Relaxed point defects in ScS2H (R3m)

Each is one defect in a periodic cell, named by the atoms that it adds and removes. Nearby atoms may have rearranged, and its site needn't be the most stable one. Unless it was free, the lattice is the bulk crystal's, which may come from another functional.

One S vacancy (H12S23Sc12, charge +2), loosely relaxed in r2SCAN+rVV10:
47
Lattice="-7.5752 2.1868 -6.2363 -1.8938 -7.6537 -6.2363 -9.469 1.0934 6.2363" pbc="T T T"
H -9.444 -3.297 -9.608
S -3.797 -6.566 -7.468
S -13.339 -3.243 -7.546
S -7.586 -0.008 -7.468
S -9.466 -3.328 -7.448
Sc -11.497 -4.281 -6.361
Sc -7.383 -4.262 -6.414
Sc -13.25 -1.088 -6.203
Sc -9.48 -1.119 -6.197
Sc -15.067 -4.448 -6.132
Sc -7.72 2.101 -6.137
S -1.89 -5.493 -4.753
S -5.735 -5.43 -4.801
S -7.571 -2.253 -4.802
S -15.176 -2.201 -4.789
S -11.378 -2.25 -4.753
S -5.7 1.106 -4.753
S -13.153 -5.462 -4.711
S -3.788 -2.187 -4.744
S -9.566 1.036 -4.689
H -5.725 -5.331 -3.427
H -7.478 -2.296 -3.427
H -15.152 -2.188 -3.403
H -11.42 -2.249 -3.369
H -3.784 -2.186 -3.362
H -13.339 1.073 -3.37
H -5.682 1.119 -3.371
H -13.236 -5.394 -3.319
H -9.468 1.092 -3.31
H -9.514 -5.496 -2.499
S -7.584 -2.275 -1.312
S -15.014 -2.11 -1.349
S -9.5 -5.485 -1.158
S -11.329 -2.157 -1.238
S -3.79 -2.189 -1.223
S -13.215 1.107 -1.238
S -9.41 1.127 -1.167
S -5.718 1.119 -1.214
Sc -7.562 -0.161 -0.126
Sc -13.214 -3.281 0.022
Sc -15.132 0.034 0.022
Sc -3.81 0.003 0.038
Sc -9.491 -3.171 0.104
Sc -11.347 0.009 0.058
S -5.743 -1.072 1.482
S -9.412 -1.004 1.524
H -9.394 -1.113 2.915

One Sc vacancy (H12S24Sc11, charge -3), relaxed in r2SCAN+rVV10:
47
Lattice="-7.5752 2.1868 -6.2363 -1.8938 -7.6537 -6.2363 -9.469 1.0934 6.2363" pbc="T T T"
S -13.218 -3.283 -7.542
S -9.491 -3.227 -7.488
S -3.713 -6.615 -7.424
S -7.585 0.084 -7.429
Sc -15.025 -4.493 -6.209
Sc -7.7 -4.446 -6.225
Sc -9.528 -1.096 -6.22
Sc -11.343 -4.472 -6.148
S -9.456 -5.469 -4.759
S -5.679 -5.467 -4.81
S -1.905 -5.456 -4.833
S -15.176 -2.202 -4.827
S -11.419 -2.181 -4.786
S -7.572 -2.187 -4.807
S -3.777 -2.182 -4.791
S -9.512 1.066 -4.758
S -5.686 1.084 -4.844
S -13.257 -5.471 -4.749
H -1.937 -4.71 -3.711
H -10.216 0.661 -3.684
H -5.094 0.702 -3.694
H -15.049 -2.128 -3.46
H -5.628 -5.477 -3.426
H -3.831 -2.214 -3.405
H -11.433 -2.094 -3.396
H -7.556 -2.139 -3.424
H -13.213 0.986 -3.4
H -13.618 -5.288 -2.453
H -17.072 0.668 -2.451
H -8.964 -5.175 -2.425
S -15.161 -2.192 -1.27
S -7.56 -2.151 -1.305
S -3.818 -2.206 -1.32
S -11.385 -2.107 -1.339
S -13.202 1.03 -1.338
S -5.648 1.04 -1.255
S -9.436 1.105 -1.307
S -9.419 -5.439 -1.18
Sc -5.729 -3.309 -0.078
Sc -13.216 -3.241 -0.036
Sc -9.508 -3.117 0.023
Sc -3.817 -0.052 0.016
Sc -15.091 0.017 -0.034
Sc -11.233 0.079 0.082
Sc -7.648 0.064 0.082
S -5.704 -1.146 1.447
S -9.469 -1.093 1.481

One interstitial S atom (H12S25Sc12, charge -2), loosely relaxed in r2SCAN+rVV10:
49
Lattice="-7.5752 2.1868 -6.2363 -1.8938 -7.6537 -6.2363 -9.469 1.0934 6.2363" pbc="T T T"
H -9.62 -3.267 -9.572
S -9.537 -3.291 -7.477
S -13.258 -3.494 -7.298
Sc -7.525 -4.343 -6.306
Sc -7.595 2.176 -6.179
Sc -15.176 -4.418 -6.093
Sc -11.349 -4.401 -6.079
Sc -9.393 -1.118 -6.141
S -5.683 -5.426 -4.889
S -7.54 -2.206 -4.886
S -3.78 -2.181 -4.921
S -15.135 -2.18 -4.753
S -13.283 -5.539 -4.666
S -1.996 -5.466 -4.726
S -9.402 -5.434 -4.67
S -11.372 -2.165 -4.723
S -5.734 1.005 -4.726
S -9.459 1.1 -4.662
H -4.538 -2.654 -3.567
H -5.68 -4.452 -3.433
H -6.653 -2.647 -3.419
H -13.281 -5.681 -3.279
H -9.383 -5.42 -3.288
H -15.119 -2.171 -3.328
H -11.343 -2.164 -3.329
H -5.746 0.954 -3.336
H -13.226 1.094 -3.332
H -9.266 1.209 -3.305
S -5.603 -3.247 -2.642
S -15.154 -2.186 -1.459
S -13.212 -5.484 -1.264
S -11.317 -2.205 -1.28
S -17.038 1.143 -1.266
S -13.248 1.138 -1.282
S -9.463 -5.466 -1.156
S -5.728 1.039 -1.242
S -9.433 1.113 -1.156
S -7.756 -2.089 -1.066
S -3.553 -2.048 -1.081
Sc -13.311 -3.25 -0.082
Sc -5.663 -3.273 -0.054
Sc -15.155 -0.059 -0.08
Sc -11.387 -0.016 -0.005
Sc -9.515 -3.284 0.144
Sc -3.774 0.082 0.094
Sc -7.593 0.019 0.153
S -5.667 -1.116 1.51
S -9.543 -1.083 1.571
H -9.662 -1.009 2.958

One interstitial S atom (H12S25Sc12, charge -1, atomic moments summing to 0.7 μB), loosely relaxed in r2SCAN+rVV10:
49
Lattice="-7.5752 2.1868 -6.2363 -1.8938 -7.6537 -6.2363 -9.469 1.0934 6.2363" pbc="T T T"
H -9.623 -3.262 -9.593
S -3.789 -6.603 -7.485
S -9.53 -3.272 -7.473
S -7.617 0.023 -7.485
S -13.256 -3.459 -7.287
Sc -7.542 -4.35 -6.328
Sc -13.307 -1.128 -6.189
Sc -7.591 2.18 -6.185
Sc -15.182 -4.409 -6.092
Sc -11.348 -4.397 -6.073
Sc -9.395 -1.159 -6.102
S -5.683 -5.387 -4.863
S -7.506 -2.228 -4.853
S -13.277 -5.537 -4.676
S -2.003 -5.462 -4.741
S -9.397 -5.43 -4.681
S -15.183 -2.206 -4.716
S -11.369 -2.175 -4.692
S -5.736 1 -4.74
S -9.483 1.087 -4.698
H -4.484 -2.616 -3.601
H -5.593 -4.458 -3.47
H -6.621 -2.607 -3.465
H -5.744 0.953 -3.354
H -13.277 -5.668 -3.287
H -9.374 -5.415 -3.297
H -15.164 -2.194 -3.282
H -11.295 -2.186 -3.292
H -13.223 1.149 -3.294
H -9.426 1.119 -3.311
S -5.52 -3.205 -2.662
S -15.157 -2.188 -1.45
S -11.295 -2.203 -1.294
S -13.242 1.158 -1.295
S -9.469 -5.468 -1.17
S -5.706 1.039 -1.238
S -9.406 1.129 -1.192
S -7.72 -2.104 -1.057
S -3.668 -2.117 -1.074
Sc -13.281 -3.232 -0.111
Sc -15.13 -0.044 -0.107
Sc -11.358 0.004 -0.035
Sc -9.51 -3.29 0.142
Sc -3.807 0.095 0.129
Sc -7.588 0.019 0.158
S -13.218 -1.067 1.267
S -5.674 -1.108 1.541
S -9.54 -1.077 1.559
H -9.648 -1.013 2.948

One interstitial Sc atom (H12S24Sc13, charge +3), relaxed in r2SCAN+rVV10:
49
Lattice="-7.5752 2.1868 -6.2363 -1.8938 -7.6537 -6.2363 -9.469 1.0934 6.2363" pbc="T T T"
H -9.457 -3.325 -9.586
S -9.479 -3.288 -7.499
S -13.255 -3.067 -7.37
S -5.683 -3.283 -7.194
Sc -9.444 -1.117 -6.269
Sc -11.352 -4.378 -6.203
Sc -7.683 -4.436 -6.213
Sc -15.184 -4.345 -6.151
Sc -13.225 -1.075 -5.675
S -13.269 -5.494 -4.786
S -9.497 1.075 -4.817
S -9.522 -5.496 -4.73
S -1.881 -5.517 -4.737
S -5.717 1.127 -4.736
S -5.689 -5.342 -4.573
S -11.205 -2.255 -4.645
S -7.468 -2.26 -4.571
S -3.926 -2.271 -4.582
S -15.223 -2.23 -4.562
H -5.727 -6.337 -3.656
H -8.356 -1.795 -3.66
H -3.048 -1.77 -3.685
H -13.197 -5.424 -3.407
H -9.523 1.058 -3.433
H -9.495 -5.482 -3.335
H -5.712 1.123 -3.349
H -15.292 -2.271 -3.189
H -11.206 -2.281 -3.24
H -13.258 1.274 -3.24
Sc -5.685 -3.283 -2.766
S -13.267 -5.467 -1.276
S -17.047 1.082 -1.276
S -9.447 1.108 -1.298
S -5.692 1.087 -1.262
S -9.434 -5.449 -1.247
S -3.928 -2.268 -1.174
S -11.301 -2.204 -1.238
S -13.239 1.154 -1.238
S -7.388 -2.291 -1.132
Sc -11.31 0.029 -0.066
Sc -13.139 -3.338 0.006
Sc -7.575 0.015 0.033
Sc -3.795 0.033 -0.031
Sc -15.139 0.13 0.006
Sc -9.46 -3.325 0.084
S -9.497 -1.093 1.45
S -5.662 -0.924 1.592
H -9.399 -1.067 2.828
Sc -9.47 1.092 6.221

One interstitial Sc atom (H12S24Sc13, charge +2, atomic moments summing to 0.7 μB), relaxed in r2SCAN+rVV10:
49
Lattice="-7.5752 2.1868 -6.2363 -1.8938 -7.6537 -6.2363 -9.469 1.0934 6.2363" pbc="T T T"
H -9.454 -3.326 -9.574
S -9.475 -3.29 -7.494
S -13.256 -3.129 -7.397
S -5.684 -3.283 -7.187
Sc -9.465 -1.112 -6.256
Sc -11.366 -4.362 -6.192
Sc -7.684 -4.438 -6.197
Sc -15.166 -4.33 -6.155
Sc -13.222 -1.075 -5.83
S -13.273 -5.5 -4.772
S -9.492 1.078 -4.796
S -9.53 -5.502 -4.721
S -1.873 -5.512 -4.726
S -5.709 1.131 -4.727
S -5.694 -5.349 -4.579
S -7.478 -2.26 -4.579
S -3.909 -2.259 -4.58
S -15.198 -2.216 -4.585
S -11.234 -2.236 -4.65
H -5.74 -6.345 -3.663
H -8.37 -1.804 -3.668
H -3.013 -1.748 -3.708
H -13.201 -5.435 -3.394
H -9.519 1.062 -3.411
H -9.484 -5.477 -3.327
H -5.711 1.124 -3.338
H -13.256 1.277 -3.25
H -15.307 -2.281 -3.224
H -11.201 -2.282 -3.249
Sc -5.674 -3.275 -2.759
S -13.258 -5.46 -1.258
S -17.039 1.089 -1.258
S -9.444 1.108 -1.275
S -5.693 1.09 -1.257
S -9.44 -5.451 -1.244
S -7.443 -2.264 -1.161
S -11.312 -2.207 -1.231
S -3.878 -2.238 -1.207
S -13.249 1.146 -1.232
Sc -11.323 0.022 -0.062
Sc -11.36 -6.559 -0.002
Sc -13.145 -3.333 0.031
Sc -7.569 -0.009 0.044
Sc -3.8 0.016 -0.018
Sc -15.14 0.122 0.028
Sc -9.438 -3.317 0.082
S -9.504 -1.093 1.465
S -5.66 -0.959 1.585
H -9.411 -1.062 2.844

One interstitial H atom (H13S24Sc12, charge +1), loosely relaxed in r2SCAN+rVV10:
49
Lattice="-7.5752 2.1868 -6.2363 -1.8938 -7.6537 -6.2363 -9.469 1.0934 6.2363" pbc="T T T"
H -9.506 -3.197 -9.654
S -9.483 -3.258 -7.502
S -13.289 -3.252 -7.353
Sc -1.911 -7.636 -6.215
Sc -11.282 -4.389 -6.161
Sc -7.56 -4.327 -6.24
Sc -9.478 -1.068 -6.231
Sc -5.704 -1.074 -6.209
Sc -15.259 -4.403 -6.099
S -13.269 -5.442 -4.759
S -1.954 -5.423 -4.797
S -11.399 -2.167 -4.784
S -7.612 -2.167 -4.773
S -3.813 -2.213 -4.79
S -15.164 -2.149 -4.751
S -9.5 1.116 -4.771
S -9.439 -5.455 -4.734
S -5.768 1.08 -4.689
S -5.85 -5.5 -4.57
H -4.782 -4.72 -4.266
H -13.248 -5.458 -3.377
H -11.375 -2.161 -3.396
H -7.581 -2.163 -3.393
H -3.753 -2.197 -3.406
H -15.171 -2.128 -3.368
H -9.489 1.14 -3.39
H -9.461 -5.454 -3.345
H -5.729 1.104 -3.29
H -13.265 1.167 -3.338
H -5.866 -5.525 -2.487
S -13.244 -5.439 -1.278
S -7.564 -2.152 -1.254
S -15.157 -2.145 -1.268
S -11.322 -2.127 -1.312
S -3.802 -2.14 -1.261
S -17.045 1.12 -1.254
S -9.469 1.142 -1.258
S -9.463 -5.45 -1.232
S -13.271 1.146 -1.232
S -5.679 1.128 -1.242
Sc -13.21 -3.225 -0.147
Sc -9.468 -3.248 0.013
Sc -11.369 0.038 0.008
Sc -7.586 0.034 0.011
Sc -3.763 0.056 -0.01
Sc -5.688 -3.124 0.091
S -9.491 -1.067 1.466
S -5.678 -0.982 1.51
H -9.487 -1.063 2.848

S in place of one Sc atom (H12S25Sc11, charge +1), loosely relaxed in r2SCAN+rVV10:
48
Lattice="-7.5752 2.1868 -6.2363 -1.8938 -7.6537 -6.2363 -9.469 1.0934 6.2363" pbc="T T T"
H -9.471 -3.059 -9.515
S -13.371 -3.31 -7.473
S -9.402 -3.16 -7.438
Sc -11.347 -4.327 -6.311
Sc -7.522 -4.342 -6.205
Sc -13.308 -1.123 -6.217
Sc -15.192 -4.451 -6.095
Sc -3.715 -4.343 -6.067
Sc -5.623 -1.052 -6.07
Sc -9.548 -1.048 -6.047
S -13.199 -5.475 -4.813
S -9.481 -5.462 -4.838
S -5.665 -5.478 -4.729
S -1.904 -5.397 -4.655
S -15.206 -2.212 -4.733
S -11.434 -2.236 -4.743
S -7.582 -2.169 -4.728
S -3.73 -2.153 -4.714
S -5.63 1.047 -4.659
S -9.545 1.055 -4.665
H -13.113 -5.581 -3.461
H -9.578 -5.523 -3.485
H -15.21 -2.22 -3.352
H -11.414 -2.244 -3.359
H -13.333 1.081 -3.359
H -5.612 -5.478 -3.346
H -7.551 -2.122 -3.345
H -3.708 -2.137 -3.33
H -9.561 1.046 -3.271
H -5.497 0.986 -3.282
S -9.432 1.117 -1.293
S -13.025 -5.618 -1.234
S -9.732 -5.616 -1.249
S -7.658 -2.26 -1.23
S -11.369 -2.216 -1.24
S -3.796 -2.191 -1.197
S -15.074 -2.145 -1.183
S -13.29 1.107 -1.239
S -5.544 1.097 -1.204
S -17.064 1.369 -1.236
Sc -11.344 0.017 -0.064
Sc -7.527 0.005 -0.067
Sc -9.559 -3.271 0.138
Sc -3.788 -0.087 0.186
S -9.453 -1.027 1.42
S -5.761 -1.127 1.494
H -9.5 -0.904 2.774
S -9.494 1.077 5.871

S in place of one Sc atom (H12S25Sc11, charge -1), loosely relaxed in r2SCAN+rVV10:
48
Lattice="-7.5752 2.1868 -6.2363 -1.8938 -7.6537 -6.2363 -9.469 1.0934 6.2363" pbc="T T T"
S -3.915 -6.72 -7.556
S -7.767 -0.035 -7.553
S -13.15 -3.31 -7.426
S -5.65 -3.266 -7.419
S -9.434 -3.217 -7.382
Sc -15.153 -4.387 -6.222
Sc -3.722 -4.416 -6.161
Sc -13.303 -1.131 -6.191
Sc -5.679 -1.022 -6.162
Sc -11.289 -4.378 -6.114
Sc -7.579 -4.383 -6.147
Sc -9.585 -1.086 -6.021
S -1.877 -5.539 -4.795
S -5.732 1.136 -4.795
S -13.267 -5.478 -4.737
S -5.657 -5.477 -4.7
S -15.199 -2.217 -4.737
S -7.567 -2.168 -4.701
S -3.797 -2.196 -4.74
S -9.467 1.089 -4.65
S -9.436 -5.449 -4.648
S -11.457 -2.216 -4.643
H -1.923 -4.866 -3.625
H -5.19 0.769 -3.611
H -13.408 -5.51 -3.351
H -15.151 -2.191 -3.361
H -3.808 -2.202 -3.358
H -9.988 0.788 -3.438
H -5.559 -5.444 -3.32
H -7.488 -2.097 -3.321
H -9.252 -5.345 -3.179
H -11.428 -2.155 -3.238
H -13.26 1.014 -3.239
S -9.07 -5.242 -1.411
S -11.376 -2.163 -1.256
S -13.242 1.067 -1.259
S -3.832 -2.213 -1.183
S -7.54 -2.085 -1.187
S -9.424 1.115 -1.155
S -5.603 1.081 -1.146
Sc -9.48 -3.282 0.014
Sc -11.325 0.021 0.04
Sc -7.54 0.065 0.124
Sc -3.834 -0.111 0.22
S -9.481 -1.102 1.501
S -5.753 -1.169 1.592
H -9.575 -1.206 2.889
S -9.625 1.002 4.989

S in place of one Sc atom (H12S25Sc11, charge -3), loosely relaxed in r2SCAN+rVV10:
48
Lattice="-7.5752 2.1868 -6.2363 -1.8938 -7.6537 -6.2363 -9.469 1.0934 6.2363" pbc="T T T"
S -7.629 -0.921 -7.983
S -13.207 -3.253 -7.454
S -3.749 -6.519 -7.399
S -9.564 -3.305 -7.382
S -5.636 -3.331 -7.415
S -7.57 0.748 -6.821
Sc -7.692 -4.396 -6.161
Sc -9.43 -0.974 -6.182
Sc -5.763 -0.959 -6.234
Sc -15.048 -4.401 -6.126
Sc -11.325 -4.453 -6.046
S -15.183 -2.099 -4.779
S -11.382 -2.133 -4.765
S -3.81 -2.105 -4.788
S -13.278 -5.455 -4.696
S -5.659 -5.426 -4.722
S -1.833 -5.355 -4.737
S -7.582 -2.164 -4.746
S -9.427 -5.471 -4.645
S -5.476 1.035 -4.557
S -9.686 1.04 -4.516
H -1.875 -4.494 -3.701
H -4.532 0.622 -3.692
H -10.594 0.698 -3.587
H -15.129 -2.108 -3.399
H -7.542 -2.051 -3.363
H -3.789 -2.067 -3.407
H -11.439 -2.002 -3.385
H -13.27 1.079 -3.351
H -5.612 -5.463 -3.34
H -9.21 -5.318 -2.498
H -13.649 -5.196 -2.427
S -7.541 -2.088 -1.267
S -3.763 -2.126 -1.277
S -11.38 -2.039 -1.312
S -13.299 1.167 -1.329
S -9.458 1.122 -1.225
S -5.601 1.108 -1.194
S -9.408 -5.388 -1.144
Sc -5.679 -3.257 -0.04
Sc -13.207 -3.185 0.042
Sc -9.509 -3.123 -0.047
Sc -11.378 0.193 0.016
Sc -7.542 0.174 0.047
Sc -3.792 -0.004 0.106
S -9.498 -0.963 1.381
S -5.744 -1.107 1.485
H -9.514 -1.307 2.733

S in place of one Sc atom (H12S25Sc11, charge -2, atomic moments summing to 0.7 μB), loosely relaxed in r2SCAN+rVV10:
48
Lattice="-7.5752 2.1868 -6.2363 -1.8938 -7.6537 -6.2363 -9.469 1.0934 6.2363" pbc="T T T"
S -7.829 -0.75 -7.793
S -13.195 -3.285 -7.377
S -5.681 -3.244 -7.408
S -9.543 -3.301 -7.33
Sc -15.178 -4.343 -6.171
Sc -13.301 -1.076 -6.192
Sc -5.801 -0.88 -6.209
Sc -7.609 -4.359 -6.119
Sc -11.351 -4.409 -6.018
Sc -9.651 -1.129 -5.986
S -3.869 -2.153 -4.792
S -5.661 -5.441 -4.697
S -1.874 -5.4 -4.739
S -15.23 -2.12 -4.743
S -7.596 -2.114 -4.691
S -9.442 1.114 -4.691
S -13.313 -5.457 -4.644
S -9.443 -5.444 -4.577
S -11.512 -2.195 -4.605
S -5.587 1.114 -4.583
H -1.87 -4.564 -3.684
H -4.758 0.686 -3.611
H -10.06 0.737 -3.549
H -15.225 -2.137 -3.359
H -3.813 -2.13 -3.421
H -5.578 -5.449 -3.321
H -7.529 -2.042 -3.31
H -13.236 1.081 -3.312
H -13.359 -5.454 -3.199
H -11.461 -2.085 -3.17
H -9.295 -5.365 -3.01
S -13.287 -5.445 -1.268
S -9.235 -5.278 -1.348
S -11.401 -2.065 -1.299
S -13.263 1.138 -1.26
S -3.808 -2.192 -1.203
S -7.539 -2.071 -1.201
S -9.456 1.135 -1.125
S -5.662 1.137 -1.137
Sc -13.222 -3.321 -0.001
Sc -9.53 -3.217 -0.042
Sc -3.712 0.022 0.06
Sc -11.395 0.084 0.063
Sc -7.526 0.109 0.126
S -9.51 -1.042 1.437
S -5.676 -1.093 1.535
H -9.664 -1.488 2.73
S -9.039 0.04 4.952

S in place of one H atom (H11S25Sc12, charge +1), loosely relaxed in r2SCAN+rVV10:
48
Lattice="-7.5752 2.1868 -6.2363 -1.8938 -7.6537 -6.2363 -9.469 1.0934 6.2363" pbc="T T T"
H -9.399 -3.356 -9.709
S -3.806 -6.582 -7.494
S -9.519 -3.296 -7.497
S -7.606 -0.039 -7.502
S -13.293 -3.273 -7.448
Sc -7.613 -4.378 -6.279
Sc -11.406 -4.319 -6.176
Sc -13.285 -1.079 -6.175
Sc -9.516 -1.137 -6.217
Sc -5.694 -1.118 -6.226
Sc -7.72 2.066 -6.195
Sc -15.117 -4.417 -6.125
S -5.699 -5.469 -4.782
S -1.882 -5.521 -4.846
S -15.22 -2.182 -4.751
S -7.606 -2.223 -4.782
S -3.814 -2.21 -4.757
S -5.744 1.08 -4.781
S -13.274 -5.468 -4.693
S -9.508 -5.505 -4.693
S -11.404 -2.175 -4.713
S -9.543 1.045 -4.721
H -5.591 -5.457 -3.411
H -15.216 -2.188 -3.364
H -7.588 -2.239 -3.405
H -3.836 -2.215 -3.375
H -5.743 1.104 -3.398
H -13.31 -5.471 -3.296
H -11.365 -2.171 -3.321
H -13.274 1.139 -3.343
H -9.444 1.102 -3.343
S -8.368 -5.415 -2.96
S -15.16 -2.195 -1.274
S -5.685 1.083 -1.271
S -9.516 -5.404 -1.238
S -7.58 -2.177 -1.243
S -3.814 -2.201 -1.231
S -11.361 -2.138 -1.25
S -13.269 1.119 -1.229
S -9.453 1.146 -1.177
Sc -13.267 -3.275 -0.015
Sc -11.383 0.03 0.043
Sc -7.564 0.003 0.016
Sc -3.831 -0.014 0.013
Sc -9.473 -3.114 0.079
S -5.714 -1.083 1.507
S -9.495 -1.023 1.531
H -9.49 -1.103 2.927

S in place of one H atom (H11S25Sc12, charge +3), loosely relaxed in r2SCAN+rVV10:
48
Lattice="-7.5752 2.1868 -6.2363 -1.8938 -7.6537 -6.2363 -9.469 1.0934 6.2363" pbc="T T T"
H -9.334 -3.317 -9.712
S -13.377 -3.275 -7.466
S -7.596 0.002 -7.469
S -9.494 -3.362 -7.436
Sc -7.446 -4.339 -6.359
Sc -11.509 -4.252 -6.202
Sc -9.503 -1.159 -6.205
Sc -5.688 -1.082 -6.209
Sc -7.76 2.045 -6.06
Sc -15.082 -4.435 -6.003
S -5.654 -5.469 -4.824
S -1.842 -5.49 -4.845
S -7.583 -2.262 -4.785
S -3.806 -2.189 -4.766
S -15.271 -2.146 -4.803
S -9.507 -5.373 -4.657
S -11.439 -2.139 -4.723
S -9.602 1.005 -4.686
S -5.752 1.088 -4.729
S -13.226 -5.459 -4.626
H -5.669 -5.416 -3.456
H -15.327 -2.161 -3.412
H -7.531 -2.243 -3.407
H -3.825 -2.211 -3.381
H -13.224 1.042 -3.384
H -11.413 -2.146 -3.33
H -9.515 1.094 -3.307
H -5.736 1.113 -3.329
H -13.252 -5.476 -3.191
S -8.808 -6.224 -3.001
S -13.2 -5.479 -1.258
S -9.46 -5.426 -1.29
S -7.591 -2.151 -1.282
S -3.781 -2.212 -1.257
S -15.08 -2.127 -1.341
S -11.341 -2.084 -1.269
S -5.651 1.092 -1.296
S -13.256 1.177 -1.219
S -9.438 1.192 -1.152
Sc -5.703 -3.252 -0.002
Sc -13.228 -3.244 -0.023
Sc -7.534 0.023 -0.04
Sc -3.798 -0.014 -0.021
Sc -9.491 -3.002 0.096
Sc -11.383 0.061 0.066
S -5.708 -1.082 1.473
S -9.454 -0.943 1.537
H -9.479 -1.102 2.928

S in place of one H atom (H11S25Sc12, charge -1), loosely relaxed in r2SCAN+rVV10:
48
Lattice="-7.5752 2.1868 -6.2363 -1.8938 -7.6537 -6.2363 -9.469 1.0934 6.2363" pbc="T T T"
H -9.569 -3.103 -9.454
S -9.473 -3.195 -7.589
S -13.336 -3.256 -7.49
S -3.73 -6.585 -7.422
S -7.57 0.06 -7.419
Sc -11.379 -4.348 -6.372
Sc -7.629 -4.415 -6.287
Sc -3.765 -4.384 -6.203
Sc -13.29 -1.114 -6.189
Sc -9.472 -1.071 -6.227
Sc -5.683 -1.072 -6.202
Sc -15.158 -4.377 -6.081
Sc -7.622 2.158 -5.961
S -9.552 -5.513 -5.135
S -13.192 -5.483 -4.765
S -5.719 -5.474 -4.803
S -11.352 -2.243 -4.788
S -7.606 -2.233 -4.802
S -3.802 -2.195 -4.742
S -9.571 1.032 -4.678
S -1.945 -5.422 -4.642
S -15.125 -2.171 -4.637
S -5.667 1.024 -4.646
H -13.085 -5.497 -3.396
H -5.835 -5.471 -3.433
H -11.304 -2.309 -3.417
H -7.661 -2.332 -3.432
H -3.783 -2.187 -3.358
H -13.343 1.218 -3.427
S -8.972 -5.259 -3.161
H -15.044 -2.127 -3.228
H -5.575 0.912 -3.227
H -9.614 1.011 -3.243
S -5.605 1.041 -1.352
S -9.52 1.072 -1.366
S -7.601 -2.274 -1.252
S -15.115 -2.167 -1.249
S -11.329 -2.199 -1.212
S -3.814 -2.204 -1.242
S -13.26 1.127 -1.214
S -9.542 -5.495 -0.876
Sc -7.567 -0.023 -0.148
Sc -11.385 -0.006 0.001
Sc -3.764 -0.015 0.009
Sc -9.477 -3.267 0.173
S -5.729 -1.052 1.439
S -9.453 -1.012 1.476
H -9.403 -0.916 2.845

Sc in place of one S atom (H12S23Sc13, charge +1), loosely relaxed in r2SCAN+rVV10:
48
Lattice="-7.5752 2.1868 -6.2363 -1.8938 -7.6537 -6.2363 -9.469 1.0934 6.2363" pbc="T T T"
H -9.335 -3.613 -9.883
S -9.511 -3.349 -7.477
S -5.738 -3.327 -7.466
S -13.323 -3.334 -7.444
Sc -3.827 -4.393 -6.278
Sc -9.503 -1.165 -6.279
Sc -13.279 -1.151 -6.244
Sc -15.153 -4.455 -6.134
Sc -7.668 -4.45 -6.148
Sc -11.351 -4.426 -6.126
Sc -5.698 -1.197 -6.125
S -9.473 1.103 -4.972
S -5.678 -5.567 -4.798
S -15.248 -2.216 -4.789
S -11.391 -2.177 -4.752
S -3.758 -2.241 -4.77
S -5.8 1.097 -4.83
S -13.317 -5.509 -4.723
S -7.647 -2.214 -4.735
S -9.465 -5.576 -4.619
H -12.411 1.368 -3.844
H -9.342 1.158 -3.611
H -5.646 -5.608 -3.424
H -15.307 -2.297 -3.404
H -3.799 -2.212 -3.377
H -11.333 -2.117 -3.376
H -7.661 -2.146 -3.362
H -5.84 1.158 -3.45
H -13.374 -5.524 -3.27
S -13.371 -5.448 -1.389
S -9.563 1.175 -1.353
S -3.823 -2.252 -1.308
S -16.961 0.91 -1.347
S -13.384 1.108 -1.313
S -5.712 1.131 -1.348
S -11.31 -2.184 -1.206
S -7.601 -2.181 -1.187
H -9.329 -6.342 -1.071
Sc -3.868 -0.025 -0.14
Sc -7.663 0.16 -0.121
Sc -11.357 0.04 -0.007
Sc -9.447 -2.882 0.299
S -11.293 -4.47 1.248
S -5.833 -1.144 1.543
S -9.431 -0.833 1.583
Sc -7.765 0.102 3.414
H -9.119 1.265 4.016
Sc -9.455 1.044 5.93

Sc in place of one S atom (H12S23Sc13, charge +3), relaxed in r2SCAN+rVV10:
48
Lattice="-7.5752 2.1868 -6.2363 -1.8938 -7.6537 -6.2363 -9.469 1.0934 6.2363" pbc="T T T"
Sc -9.415 -5.437 -12.02
H -9.399 -3.141 -9.534
S -13.153 -3.295 -7.488
S -9.417 -3.297 -7.383
Sc -15.086 -4.353 -6.33
Sc -7.379 -4.258 -6.284
Sc -11.311 -4.344 -6.151
Sc -9.469 -1.069 -6.162
S -15.144 -2.183 -4.86
S -5.639 -5.442 -4.765
S -7.536 -2.162 -4.763
S -1.8 -5.302 -4.684
S -11.356 -2.179 -4.732
S -3.809 -2.204 -4.749
S -5.493 1.089 -4.678
H -10.149 -5.889 -4.632
S -13.163 -5.546 -4.594
S -9.499 1.076 -4.609
H -13.96 -5.149 -3.575
H -15.196 -2.213 -3.479
H -5.521 -5.4 -3.385
H -3.765 -2.181 -3.362
H -7.441 -2.081 -3.383
H -11.361 -2.112 -3.346
H -13.184 1.053 -3.346
H -5.529 1.084 -3.29
H -9.553 1.041 -3.229
S -9.545 -5.517 -1.315
S -11.34 -2.18 -1.282
S -15.051 -2.128 -1.325
S -13.24 1.105 -1.278
S -13.037 -5.553 -1.191
S -7.533 -2.085 -1.25
S -3.712 -2.141 -1.247
S -17.008 1.322 -1.189
S -9.488 1.085 -1.05
S -5.67 1.149 -1.144
Sc -9.415 -3.238 -0.105
Sc -13.194 -3.265 0.021
Sc -5.625 -3.247 -0.015
Sc -11.449 -0.051 0
Sc -15.106 0.044 0.027
Sc -7.528 0.038 0.097
Sc -3.767 -0.008 0.076
S -5.668 -1.094 1.505
S -9.481 -0.976 1.652
H -9.488 -1.937 2.603
Sc -9.387 1.126 3.335
